Relaxed crystal structures

CsHgSbSe3 (Cmc21), relaxed in HSEsol:
{"group": "Cmc2_1", "cell": {"a": 4.224, "b": 15.693, "c": 11.352}, "sites": [["Cs", "4a", 0, 0.2403, 0], ["Hg", "4a", 0, 0.0531, 0.4946], ["Sb", "4a", 0, 0.4978, 0.7454], ["Se", "4a", 0, 0.1213, 0.7034], ["Se", "4a", 0, 0.1218, 0.2905], ["Se", "4a", 0, 0.4451, 0.5264]]}

Cs12PbHg11Sb12Se36 (Cm), relaxed in HSEsol:
{"group": "Cm", "cell": {"a": 27.652, "b": 12.963, "c": 15.746, "beta": 124.21}, "sites": [["Cs", "2a", 0, 0, 0], ["Cs", "2a", 0.2302, 0, 0.7387], ["Cs", "2a", 0.4847, 0, 0.4819], ["Cs", "2a", 0.7253, 0, 0.2263], ["Cs", "4b", 0.2452, 0.3391, 0.7631], ["Cs", "4b", 0.2496, 0.1583, 0.2591], ["Cs", "4b", 0.4884, 0.33, 0.4841], ["Cs", "4b", 0.4986, 0.1646, 0.9929], ["Pb", "2a", 0.7596, 0, 0.523], ["Hg", "2a", 0.2505, 0, 0.0482], ["Hg", "2a", 0.4988, 0, 0.2054], ["Hg", "2a", 0.9925, 0, 0.683], ["Hg", "4b", 0.2408, 0.3311, 0.0427], ["Hg", "4b", 0.2476, 0.1718, 0.5548], ["Hg", "4b", 0.4916, 0.3365, 0.1987], ["Hg", "4b", 0.4944, 0.1716, 0.7054], ["Sb", "2a", 0.1196, 0, 0.3703], ["Sb", "2a", 0.373, 0, 0.6225], ["Sb", "2a", 0.616, 0, 0.8551], ["Sb", "2a", 0.8672, 0, 0.1376], ["Sb", "4b", 0.121, 0.16, 0.8753], ["Sb", "4b", 0.1209, 0.333, 0.3764], ["Sb", "4b", 0.3711, 0.1632, 0.1202], ["Sb", "4b", 0.3744, 0.3425, 0.6585], ["Se", "2a", 0.0937, 0, 0.7189], ["Se", "2a", 0.14, 0, 0.0035], ["Se", "2a", 0.2301, 0, 0.4405], ["Se", "2a", 0.3447, 0, 0.225], ["Se", "2a", 0.3899, 0, 0.0304], ["Se", "2a", 0.4785, 0, 0.7903], ["Se", "2a", 0.5942, 0, 0.2192], ["Se", "2a", 0.6539, 0, 0.5116], ["Se", "2a", 0.7269, 0, 0.928], ["Se", "2a", 0.8631, 0, 0.7613], ["Se", "2a", 0.8887, 0, 0.5251], ["Se", "2a", 0.9761, 0, 0.2907], ["Se", "4b", 0.0941, 0.3494, 0.7278], ["Se", "4b", 0.0957, 0.1497, 0.2386], ["Se", "4b", 0.1424, 0.2978, 0.0227], ["Se", "4b", 0.1446, 0.1968, 0.5246], ["Se", "4b", 0.2224, 0.3162, 0.4045], ["Se", "4b", 0.2291, 0.1644, 0.9248], ["Se", "4b", 0.342, 0.3477, 0.2153], ["Se", "4b", 0.3441, 0.1888, 0.7324], ["Se", "4b", 0.3906, 0.1531, 0.5325], ["Se", "4b", 0.3948, 0.3047, 0.0225], ["Se", "4b", 0.4777, 0.1655, 0.2872], ["Se", "4b", 0.4856, 0.3354, 0.7981]]}

Cs12Hg12GaSb11Se36 (Cm), relaxed in HSEsol:
{"group": "Cm", "cell": {"a": 27.623, "b": 12.729, "c": 15.694, "beta": 124.37}, "sites": [["Cs", "2a", 0, 0, 0], ["Cs", "2a", 0.2453, 0, 0.7601], ["Cs", "2a", 0.4946, 0, 0.4951], ["Cs", "2a", 0.7422, 0, 0.2578], ["Cs", "4b", 0.2301, 0.3305, 0.7468], ["Cs", "4b", 0.2388, 0.1691, 0.2546], ["Cs", "4b", 0.4797, 0.1663, 0.9784], ["Cs", "4b", 0.4861, 0.3333, 0.485], ["Hg", "2a", 0.2418, 0, 0.0567], ["Hg", "2a", 0.4875, 0, 0.1978], ["Hg", "2a", 0.737, 0, 0.5486], ["Hg", "2a", 0.9896, 0, 0.6941], ["Hg", "4b", 0.2417, 0.1696, 0.5471], ["Hg", "4b", 0.2426, 0.3393, 0.0413], ["Hg", "4b", 0.4909, 0.1705, 0.7007], ["Hg", "4b", 0.493, 0.337, 0.1997], ["Ga", "2a", 0.8825, 0, 0.1508], ["Sb", "2a", 0.1197, 0, 0.3799], ["Sb", "2a", 0.367, 0, 0.6191], ["Sb", "2a", 0.6155, 0, 0.8786], ["Sb", "4b", 0.1141, 0.3352, 0.3633], ["Sb", "4b", 0.1161, 0.1651, 0.8706], ["Sb", "4b", 0.3648, 0.3367, 0.6304], ["Sb", "4b", 0.3663, 0.1744, 0.13], ["Se", "2a", 0.0948, 0, 0.738], ["Se", "2a", 0.1405, 0, 0.0278], ["Se", "2a", 0.2294, 0, 0.4305], ["Se", "2a", 0.3444, 0, 0.2238], ["Se", "2a", 0.3858, 0, 0.0238], ["Se", "2a", 0.4753, 0, 0.7877], ["Se", "2a", 0.5909, 0, 0.231], ["Se", "2a", 0.6368, 0, 0.5221], ["Se", "2a", 0.7199, 0, 0.9131], ["Se", "2a", 0.8415, 0, 0.7174], ["Se", "2a", 0.8897, 0, 0.5205], ["Se", "2a", 0.9842, 0, 0.3013], ["Se", "4b", 0.0898, 0.1906, 0.2178], ["Se", "4b", 0.09, 0.3131, 0.7245], ["Se", "4b", 0.1361, 0.1507, 0.5102], ["Se", "4b", 0.139, 0.348, 0.0153], ["Se", "4b", 0.2239, 0.3356, 0.4243], ["Se", "4b", 0.2254, 0.1651, 0.9291], ["Se", "4b", 0.3389, 0.1882, 0.7234], ["Se", "4b", 0.3432, 0.3524, 0.214], ["Se", "4b", 0.3843, 0.3563, 0.0372], ["Se", "4b", 0.3863, 0.1523, 0.5256], ["Se", "4b", 0.4738, 0.336, 0.7898], ["Se", "4b", 0.475, 0.169, 0.2896]]}

CsHgSbSe3 (Cmc21), no spin, relaxed in HSEsol:
{"group": "Cmc2_1", "cell": {"a": 12.96, "b": 15.651, "c": 11.35}, "sites": [["Cs", "4a", 0, 0.2455, 0], ["Cs", "8b", 0.1657, 0.2632, 0.4676], ["Hg", "4a", 0, 0.0549, 0.4782], ["Hg", "8b", 0.1716, 0.4516, 0.9859], ["Sb", "4a", 0, 0.4934, 0.7405], ["Sb", "8b", 0.1629, 0.0083, 0.7331], ["Se", "4a", 0, 0.1159, 0.6908], ["Se", "4a", 0, 0.1306, 0.2799], ["Se", "4a", 0, 0.4482, 0.4597], ["Se", "8b", 0.1487, 0.3821, 0.7743], ["Se", "8b", 0.1634, 0.0564, 0.9533], ["Se", "8b", 0.1954, 0.3723, 0.1812]]}

Cs12YHg12Sb11Se36 (Cm), no spin, relaxed in HSEsol:
{"group": "Cm", "cell": {"a": 27.514, "b": 12.904, "c": 15.739, "beta": 124.61}, "sites": [["Cs", "2a", 0, 0, 0], ["Cs", "2a", 0.2476, 0, 0.7628], ["Cs", "2a", 0.4985, 0, 0.4994], ["Cs", "2a", 0.749, 0, 0.2642], ["Cs", "4b", 0.2271, 0.3318, 0.7458], ["Cs", "4b", 0.2372, 0.1704, 0.2514], ["Cs", "4b", 0.4777, 0.1658, 0.9752], ["Cs", "4b", 0.4806, 0.3333, 0.4784], ["Hg", "2a", 0.2397, 0, 0.0552], ["Hg", "2a", 0.4882, 0, 0.1998], ["Hg", "2a", 0.7359, 0, 0.5465], ["Hg", "2a", 0.9872, 0, 0.6936], ["Hg", "4b", 0.2382, 0.1673, 0.542], ["Hg", "4b", 0.2407, 0.3402, 0.0373], ["Hg", "4b", 0.4898, 0.1673, 0.7023], ["Hg", "4b", 0.4908, 0.3323, 0.1954], ["Y", "2a", 0.8638, 0, 0.1139], ["Sb", "2a", 0.1105, 0, 0.3862], ["Sb", "2a", 0.3617, 0, 0.5994], ["Sb", "2a", 0.6132, 0, 0.8889], ["Sb", "4b", 0.1143, 0.3373, 0.3603], ["Sb", "4b", 0.1155, 0.1628, 0.8666], ["Sb", "4b", 0.364, 0.3377, 0.6329], ["Sb", "4b", 0.3659, 0.1673, 0.1281], ["Se", "2a", 0.0944, 0, 0.7398], ["Se", "2a", 0.1398, 0, 0.0296], ["Se", "2a", 0.2497, 0, 0.4487], ["Se", "2a", 0.3448, 0, 0.2205], ["Se", "2a", 0.3866, 0, 0.0238], ["Se", "2a", 0.5004, 0, 0.8164], ["Se", "2a", 0.5924, 0, 0.2328], ["Se", "2a", 0.6365, 0, 0.5227], ["Se", "2a", 0.7489, 0, 0.9392], ["Se", "2a", 0.8418, 0, 0.7163], ["Se", "2a", 0.8889, 0, 0.5179], ["Se", "2a", 0.9962, 0, 0.3097], ["Se", "4b", 0.0895, 0.1964, 0.2173], ["Se", "4b", 0.0874, 0.3011, 0.719], ["Se", "4b", 0.1347, 0.1501, 0.5135], ["Se", "4b", 0.1399, 0.35, 0.0193], ["Se", "4b", 0.2252, 0.3354, 0.4255], ["Se", "4b", 0.2264, 0.1646, 0.9298], ["Se", "4b", 0.335, 0.1966, 0.721], ["Se", "4b", 0.3428, 0.3343, 0.2169], ["Se", "4b", 0.3875, 0.3341, 0.0243], ["Se", "4b", 0.3873, 0.1513, 0.5231], ["Se", "4b", 0.4742, 0.3352, 0.7906], ["Se", "4b", 0.4756, 0.167, 0.29]]}

Cs12Hg11CdSb12Se36 (Cm), relaxed in HSEsol:
{"group": "Cm", "cell": {"a": 27.516, "b": 12.889, "c": 15.651, "beta": 124.53}, "sites": [["Cs", "2a", 0, 0, 0], ["Cs", "2a", 0.2484, 0, 0.7646], ["Cs", "2a", 0.4977, 0, 0.4977], ["Cs", "2a", 0.7491, 0, 0.2672], ["Cs", "4b", 0.2501, 0.1611, 0.2705], ["Cs", "4b", 0.25, 0.3396, 0.7695], ["Cs", "4b", 0.4981, 0.1705, 0.9949], ["Cs", "4b", 0.4987, 0.3297, 0.4955], ["Hg", "2a", 0.0007, 0, 0.6922], ["Hg", "2a", 0.5, 0, 0.1913], ["Hg", "2a", 0.7529, 0, 0.5485], ["Hg", "4b", 0.0017, 0.1701, 0.2163], ["Hg", "4b", 0.0018, 0.3303, 0.7166], ["Hg", "4b", 0.2499, 0.1679, 0.5657], ["Hg", "4b", 0.2501, 0.3328, 0.0667], ["Cd", "2a", 0.2519, 0, 0.0422], ["Sb", "2a", 0.1247, 0, 0.3732], ["Sb", "2a", 0.378, 0, 0.634], ["Sb", "2a", 0.6247, 0, 0.8729], ["Sb", "2a", 0.8785, 0, 0.133], ["Sb", "4b", 0.1265, 0.3377, 0.3857], ["Sb", "4b", 0.1272, 0.1626, 0.886], ["Sb", "4b", 0.3753, 0.1653, 0.1393], ["Sb", "4b", 0.3754, 0.3346, 0.6389], ["Se", "2a", 0.1037, 0, 0.733], ["Se", "2a", 0.1487, 0, 0.0195], ["Se", "2a", 0.237, 0, 0.4484], ["Se", "2a", 0.3513, 0, 0.2248], ["Se", "2a", 0.396, 0, 0.0257], ["Se", "2a", 0.4855, 0, 0.8028], ["Se", "2a", 0.6031, 0, 0.2326], ["Se", "2a", 0.6468, 0, 0.5187], ["Se", "2a", 0.737, 0, 0.9484], ["Se", "2a", 0.8532, 0, 0.7274], ["Se", "2a", 0.8967, 0, 0.5266], ["Se", "2a", 0.9857, 0, 0.3026], ["Se", "4b", 0.1027, 0.1516, 0.2418], ["Se", "4b", 0.1025, 0.3487, 0.7413], ["Se", "4b", 0.1469, 0.1941, 0.5314], ["Se", "4b", 0.1471, 0.3058, 0.0314], ["Se", "4b", 0.2352, 0.3313, 0.4356], ["Se", "4b", 0.2357, 0.1692, 0.9353], ["Se", "4b", 0.352, 0.1874, 0.7354], ["Se", "4b", 0.3522, 0.3123, 0.2359], ["Se", "4b", 0.3973, 0.1507, 0.5384], ["Se", "4b", 0.3976, 0.3498, 0.0377], ["Se", "4b", 0.486, 0.1619, 0.297], ["Se", "4b", 0.486, 0.3379, 0.7967]]}

Cs12PbHg11Sb12Se36 (Cm), relaxed in HSE06:
{"group": "Cm", "cell": {"a": 28.452, "b": 13.273, "c": 16.177, "beta": 124.35}, "sites": [["Cs", "2a", 0, 0, 0], ["Cs", "2a", 0.2067, 0, 0.6953], ["Cs", "2a", 0.4814, 0, 0.4802], ["Cs", "2a", 0.7144, 0, 0.2134], ["Cs", "4b", 0.2481, 0.3375, 0.7241], ["Cs", "4b", 0.2513, 0.16, 0.2377], ["Cs", "4b", 0.4733, 0.3307, 0.4749], ["Cs", "4b", 0.4975, 0.1627, 0.0017], ["Pb", "2a", 0.7603, 0, 0.0023], ["Hg", "2a", 0.2509, 0, 0.4568], ["Hg", "2a", 0.5, 0, 0.7846], ["Hg", "2a", 0.9852, 0, 0.2953], ["Hg", "4b", 0.2358, 0.3317, 0.4326], ["Hg", "4b", 0.2462, 0.1707, 0.9345], ["Hg", "4b", 0.4889, 0.337, 0.7779], ["Hg", "4b", 0.4923, 0.1741, 0.2756], ["Sb", "2a", 0.1174, 0, 0.8641], ["Sb", "2a", 0.3736, 0, 0.1266], ["Sb", "2a", 0.6113, 0, 0.3747], ["Sb", "2a", 0.8629, 0, 0.5884], ["Sb", "4b", 0.1187, 0.1561, 0.3577], ["Sb", "4b", 0.1231, 0.336, 0.8619], ["Sb", "4b", 0.3718, 0.1596, 0.622], ["Sb", "4b", 0.3722, 0.3409, 0.0838], ["Se", "2a", 0.0855, 0, 0.4516], ["Se", "2a", 0.1393, 0, 0.275], ["Se", "2a", 0.2258, 0, 0.0076], ["Se", "2a", 0.3407, 0, 0.4588], ["Se", "2a", 0.3901, 0, 0.7426], ["Se", "2a", 0.4754, 0, 0.1629], ["Se", "2a", 0.5897, 0, 0.9608], ["Se", "2a", 0.6576, 0, 0.8023], ["Se", "2a", 0.7201, 0, 0.5163], ["Se", "2a", 0.8603, 0, 0.9652], ["Se", "2a", 0.8843, 0, 0.2486], ["Se", "2a", 0.97, 0, 0.6545], ["Se", "4b", 0.0882, 0.3501, 0.4498], ["Se", "4b", 0.0916, 0.1477, 0.9395], ["Se", "4b", 0.1432, 0.2896, 0.2587], ["Se", "4b", 0.1474, 0.2065, 0.7638], ["Se", "4b", 0.2198, 0.3154, 0.0338], ["Se", "4b", 0.2222, 0.1625, 0.5228], ["Se", "4b", 0.3366, 0.3504, 0.4655], ["Se", "4b", 0.3423, 0.1939, 0.9538], ["Se", "4b", 0.3899, 0.1509, 0.2446], ["Se", "4b", 0.3959, 0.295, 0.7654], ["Se", "4b", 0.4747, 0.1644, 0.6618], ["Se", "4b", 0.4809, 0.3341, 0.1653]]}

Cs12Hg11GeSb12Se36 (Cm), relaxed in HSE06:
{"group": "Cm", "cell": {"a": 28.388, "b": 13.266, "c": 15.962, "beta": 124.15}, "sites": [["Cs", "2a", 0, 0, 0], ["Cs", "2a", 0.2456, 0, 0.7674], ["Cs", "2a", 0.4949, 0, 0.4947], ["Cs", "2a", 0.7451, 0, 0.2673], ["Cs", "4b", 0.221, 0.1681, 0.249], ["Cs", "4b", 0.2211, 0.3336, 0.75], ["Cs", "4b", 0.4711, 0.1658, 0.9647], ["Cs", "4b", 0.4711, 0.3335, 0.4651], ["Hg", "2a", 0.2265, 0, 0.035], ["Hg", "2a", 0.4738, 0, 0.1864], ["Hg", "2a", 0.9749, 0, 0.6887], ["Hg", "4b", 0.2346, 0.3331, 0.0464], ["Hg", "4b", 0.2369, 0.1663, 0.5536], ["Hg", "4b", 0.4845, 0.1676, 0.6929], ["Hg", "4b", 0.4846, 0.3347, 0.1921], ["Ge", "2a", 0.7293, 0, 0.5652], ["Sb", "2a", 0.1108, 0, 0.3858], ["Sb", "2a", 0.3614, 0, 0.6006], ["Sb", "2a", 0.6101, 0, 0.8864], ["Sb", "2a", 0.8597, 0, 0.1028], ["Sb", "4b", 0.1015, 0.3422, 0.3501], ["Sb", "4b", 0.1038, 0.1597, 0.8561], ["Sb", "4b", 0.3529, 0.16, 0.1174], ["Sb", "4b", 0.3533, 0.3475, 0.6223], ["Se", "2a", 0.003, 0, 0.3138], ["Se", "2a", 0.0858, 0, 0.7346], ["Se", "2a", 0.1336, 0, 0.0225], ["Se", "2a", 0.2524, 0, 0.4624], ["Se", "2a", 0.336, 0, 0.2051], ["Se", "2a", 0.3813, 0, 0.0119], ["Se", "2a", 0.502, 0, 0.8123], ["Se", "2a", 0.5832, 0, 0.2266], ["Se", "2a", 0.6279, 0, 0.5019], ["Se", "2a", 0.7518, 0, 0.9605], ["Se", "2a", 0.8607, 0, 0.7352], ["Se", "2a", 0.8826, 0, 0.5131], ["Se", "4b", 0.078, 0.2072, 0.2034], ["Se", "4b", 0.0792, 0.2917, 0.7076], ["Se", "4b", 0.1332, 0.3511, 0.0096], ["Se", "4b", 0.1337, 0.1495, 0.5081], ["Se", "4b", 0.2427, 0.3587, 0.4688], ["Se", "4b", 0.2483, 0.1644, 0.9544], ["Se", "4b", 0.3287, 0.2907, 0.2192], ["Se", "4b", 0.33, 0.2137, 0.7233], ["Se", "4b", 0.3832, 0.3516, 0.026], ["Se", "4b", 0.3843, 0.1478, 0.5237], ["Se", "4b", 0.4973, 0.1649, 0.3081], ["Se", "4b", 0.4998, 0.3356, 0.8121]]}

Cs12CaHg11Sb12Se36 (Cm), relaxed in HSE06:
{"group": "Cm", "cell": {"a": 28.257, "b": 13.3, "c": 16.197, "beta": 124.61}, "sites": [["Cs", "2a", 0, 0, 0], ["Cs", "2a", 0.2017, 0, 0.6977], ["Cs", "2a", 0.454, 0, 0.4445], ["Cs", "2a", 0.6678, 0, 0.1522], ["Cs", "4b", 0.2013, 0.3339, 0.6885], ["Cs", "4b", 0.2289, 0.171, 0.2205], ["Cs", "4b", 0.4441, 0.1603, 0.962], ["Cs", "4b", 0.4597, 0.3428, 0.4693], ["Ca", "2a", 0.4231, 0, 0.6679], ["Hg", "2a", 0.22, 0, 0.4228], ["Hg", "2a", 0.6957, 0, 0.8736], ["Hg", "2a", 0.9556, 0, 0.2522], ["Hg", "4b", 0.1984, 0.1743, 0.9171], ["Hg", "4b", 0.2012, 0.3317, 0.3997], ["Hg", "4b", 0.4501, 0.3329, 0.7577], ["Hg", "4b", 0.4527, 0.1803, 0.2448], ["Sb", "2a", 0.0771, 0, 0.8159], ["Sb", "2a", 0.3195, 0, 0.059], ["Sb", "2a", 0.5716, 0, 0.3288], ["Sb", "2a", 0.8214, 0, 0.5721], ["Sb", "4b", 0.0654, 0.3434, 0.8179], ["Sb", "4b", 0.0807, 0.1604, 0.3187], ["Sb", "4b", 0.324, 0.1744, 0.6045], ["Sb", "4b", 0.3246, 0.3417, 0.0784], ["Se", "2a", 0.0521, 0, 0.4244], ["Se", "2a", 0.1127, 0, 0.2541], ["Se", "2a", 0.2178, 0, 0.0299], ["Se", "2a", 0.3169, 0, 0.4426], ["Se", "2a", 0.3431, 0, 0.7228], ["Se", "2a", 0.4655, 0, 0.1683], ["Se", "2a", 0.5311, 0, 0.8789], ["Se", "2a", 0.5941, 0, 0.7176], ["Se", "2a", 0.7136, 0, 0.5142], ["Se", "2a", 0.7979, 0, 0.9213], ["Se", "2a", 0.85, 0, 0.2045], ["Se", "2a", 0.9656, 0, 0.6757], ["Se", "4b", 0.0471, 0.211, 0.9262], ["Se", "4b", 0.0567, 0.3509, 0.4171], ["Se", "4b", 0.102, 0.1477, 0.7414], ["Se", "4b", 0.109, 0.2947, 0.2285], ["Se", "4b", 0.2148, 0.1669, 0.5243], ["Se", "4b", 0.2179, 0.3401, 0.023], ["Se", "4b", 0.2997, 0.1476, 0.9363], ["Se", "4b", 0.3092, 0.3501, 0.4557], ["Se", "4b", 0.3512, 0.3128, 0.7372], ["Se", "4b", 0.3583, 0.2076, 0.2297], ["Se", "4b", 0.4661, 0.1837, 0.6497], ["Se", "4b", 0.4741, 0.3392, 0.1612]]}

Cs12BiHg12Sb11Se36 (Cm), relaxed in HSEsol:
{"group": "Cm", "cell": {"a": 27.529, "b": 12.924, "c": 15.662, "beta": 124.56}, "sites": [["Cs", "2a", 0, 0, 0], ["Cs", "2a", 0.2485, 0, 0.7609], ["Cs", "2a", 0.4984, 0, 0.5005], ["Cs", "2a", 0.7493, 0, 0.261], ["Cs", "4b", 0.0118, 0.3339, 0.0049], ["Cs", "4b", 0.0133, 0.1661, 0.5069], ["Cs", "4b", 0.2635, 0.3335, 0.7819], ["Cs", "4b", 0.2641, 0.1663, 0.2814], ["Bi", "2a", 0.8796, 0, 0.1361], ["Hg", "2a", 0.0085, 0, 0.7097], ["Hg", "2a", 0.2575, 0, 0.065], ["Hg", "2a", 0.5074, 0, 0.2058], ["Hg", "2a", 0.7589, 0, 0.5692], ["Hg", "4b", 0.0042, 0.329, 0.7121], ["Hg", "4b", 0.0063, 0.1741, 0.2142], ["Hg", "4b", 0.254, 0.1707, 0.5586], ["Hg", "4b", 0.2545, 0.3321, 0.0602], ["Sb", "2a", 0.1266, 0, 0.3759], ["Sb", "2a", 0.3768, 0, 0.6383], ["Sb", "2a", 0.6267, 0, 0.8772], ["Sb", "4b", 0.1311, 0.164, 0.8955], ["Sb", "4b", 0.1312, 0.338, 0.3958], ["Sb", "4b", 0.3808, 0.1644, 0.1321], ["Sb", "4b", 0.3809, 0.3366, 0.6288], ["Se", "2a", 0.0164, 0, 0.3257], ["Se", "2a", 0.1078, 0, 0.7333], ["Se", "2a", 0.1522, 0, 0.0245], ["Se", "2a", 0.2664, 0, 0.4697], ["Se", "2a", 0.358, 0, 0.2409], ["Se", "2a", 0.4016, 0, 0.0413], ["Se", "2a", 0.5159, 0, 0.8245], ["Se", "2a", 0.6079, 0, 0.2341], ["Se", "2a", 0.6524, 0, 0.525], ["Se", "2a", 0.7636, 0, 0.965], ["Se", "2a", 0.8578, 0, 0.7445], ["Se", "2a", 0.9022, 0, 0.5422], ["Se", "4b", 0.0207, 0.1636, 0.8331], ["Se", "4b", 0.0208, 0.3377, 0.3334], ["Se", "4b", 0.1102, 0.3508, 0.7488], ["Se", "4b", 0.1109, 0.1491, 0.2483], ["Se", "4b", 0.1562, 0.1947, 0.54], ["Se", "4b", 0.1561, 0.3061, 0.0399], ["Se", "4b", 0.2712, 0.165, 0.9714], ["Se", "4b", 0.2707, 0.3362, 0.4704], ["Se", "4b", 0.3599, 0.1491, 0.7334], ["Se", "4b", 0.3599, 0.3427, 0.2357], ["Se", "4b", 0.4065, 0.194, 0.535], ["Se", "4b", 0.4066, 0.3143, 0.038]]}

Cs12Hg11ZnSb12Se36 (Cm), relaxed in HSEsol:
{"group": "Cm", "cell": {"a": 27.485, "b": 12.857, "c": 15.653, "beta": 124.65}, "sites": [["Cs", "2a", 0, 0, 0], ["Cs", "2a", 0.2469, 0, 0.7618], ["Cs", "2a", 0.4968, 0, 0.4966], ["Cs", "2a", 0.7481, 0, 0.2659], ["Cs", "4b", 0.2499, 0.1616, 0.2691], ["Cs", "4b", 0.2496, 0.3367, 0.7704], ["Cs", "4b", 0.4977, 0.1703, 0.9935], ["Cs", "4b", 0.4979, 0.3297, 0.4932], ["Hg", "2a", 0.4992, 0, 0.1899], ["Hg", "2a", 0.7521, 0, 0.5492], ["Hg", "2a", 0.9999, 0, 0.6904], ["Hg", "4b", 0.0004, 0.172, 0.2145], ["Hg", "4b", 0.002, 0.3289, 0.7157], ["Hg", "4b", 0.2496, 0.1677, 0.5642], ["Hg", "4b", 0.2496, 0.3327, 0.0656], ["Zn", "2a", 0.2487, 0, 0.0369], ["Sb", "2a", 0.1237, 0, 0.372], ["Sb", "2a", 0.3781, 0, 0.6333], ["Sb", "2a", 0.6245, 0, 0.8713], ["Sb", "2a", 0.8779, 0, 0.1307], ["Sb", "4b", 0.1256, 0.3377, 0.3847], ["Sb", "4b", 0.1278, 0.161, 0.8862], ["Sb", "4b", 0.3729, 0.1641, 0.1337], ["Sb", "4b", 0.3749, 0.3348, 0.6386], ["Se", "2a", 0.103, 0, 0.7314], ["Se", "2a", 0.154, 0, 0.023], ["Se", "2a", 0.2363, 0, 0.4465], ["Se", "2a", 0.3427, 0, 0.2093], ["Se", "2a", 0.3952, 0, 0.0225], ["Se", "2a", 0.4861, 0, 0.8018], ["Se", "2a", 0.6026, 0, 0.2318], ["Se", "2a", 0.6459, 0, 0.5183], ["Se", "2a", 0.7371, 0, 0.9473], ["Se", "2a", 0.8529, 0, 0.7277], ["Se", "2a", 0.8956, 0, 0.5249], ["Se", "2a", 0.9855, 0, 0.3009], ["Se", "4b", 0.1018, 0.1525, 0.2406], ["Se", "4b", 0.1029, 0.3474, 0.7405], ["Se", "4b", 0.1464, 0.1929, 0.5304], ["Se", "4b", 0.1464, 0.3067, 0.0294], ["Se", "4b", 0.2345, 0.3317, 0.4348], ["Se", "4b", 0.2373, 0.1605, 0.9399], ["Se", "4b", 0.3519, 0.1867, 0.735], ["Se", "4b", 0.3522, 0.312, 0.2336], ["Se", "4b", 0.3971, 0.1515, 0.5375], ["Se", "4b", 0.3968, 0.3499, 0.0345], ["Se", "4b", 0.4839, 0.16, 0.2944], ["Se", "4b", 0.486, 0.3386, 0.7964]]}

Cs12SrHg11Sb12Se36 (Cm), relaxed in HSEsol:
{"group": "Cm", "cell": {"a": 27.618, "b": 13.05, "c": 15.748, "beta": 124.29}, "sites": [["Cs", "2a", 0, 0, 0], ["Cs", "2a", 0.227, 0, 0.7341], ["Cs", "2a", 0.494, 0, 0.5057], ["Cs", "2a", 0.7323, 0, 0.2441], ["Cs", "4b", 0.2176, 0.3342, 0.7285], ["Cs", "4b", 0.2351, 0.1689, 0.2466], ["Cs", "4b", 0.4711, 0.1603, 0.9604], ["Cs", "4b", 0.4724, 0.3436, 0.4717], ["Sr", "2a", 0.4499, 0, 0.2069], ["Hg", "2a", 0.2335, 0, 0.0477], ["Hg", "2a", 0.7175, 0, 0.5176], ["Hg", "2a", 0.9689, 0, 0.6796], ["Hg", "4b", 0.2228, 0.3319, 0.0179], ["Hg", "4b", 0.2272, 0.1642, 0.5263], ["Hg", "4b", 0.4737, 0.3317, 0.1723], ["Hg", "4b", 0.4786, 0.1716, 0.6866], ["Sb", "2a", 0.1005, 0, 0.3639], ["Sb", "2a", 0.3524, 0, 0.5895], ["Sb", "2a", 0.6019, 0, 0.8713], ["Sb", "2a", 0.8466, 0, 0.0986], ["Sb", "4b", 0.0942, 0.338, 0.3445], ["Sb", "4b", 0.0995, 0.1584, 0.8538], ["Sb", "4b", 0.3454, 0.1725, 0.0708], ["Sb", "4b", 0.3475, 0.3387, 0.6071], ["Se", "2a", 0.0808, 0, 0.7262], ["Se", "2a", 0.1317, 0, 0.013], ["Se", "2a", 0.2433, 0, 0.4367], ["Se", "2a", 0.3356, 0, 0.2129], ["Se", "2a", 0.3626, 0, 0.9806], ["Se", "2a", 0.4911, 0, 0.7977], ["Se", "2a", 0.5634, 0, 0.2151], ["Se", "2a", 0.6224, 0, 0.5057], ["Se", "2a", 0.74, 0, 0.9326], ["Se", "2a", 0.8275, 0, 0.6946], ["Se", "2a", 0.875, 0, 0.502], ["Se", "2a", 0.9883, 0, 0.2854], ["Se", "4b", 0.0741, 0.2037, 0.1977], ["Se", "4b", 0.0771, 0.2965, 0.7063], ["Se", "4b", 0.1245, 0.3505, 0.999], ["Se", "4b", 0.1247, 0.1474, 0.493], ["Se", "4b", 0.2349, 0.1663, 0.9302], ["Se", "4b", 0.241, 0.3353, 0.4397], ["Se", "4b", 0.3239, 0.198, 0.7041], ["Se", "4b", 0.3288, 0.347, 0.1895], ["Se", "4b", 0.3747, 0.3172, 0.9933], ["Se", "4b", 0.3778, 0.152, 0.5133], ["Se", "4b", 0.4913, 0.3375, 0.8046], ["Se", "4b", 0.4938, 0.1912, 0.3184]]}
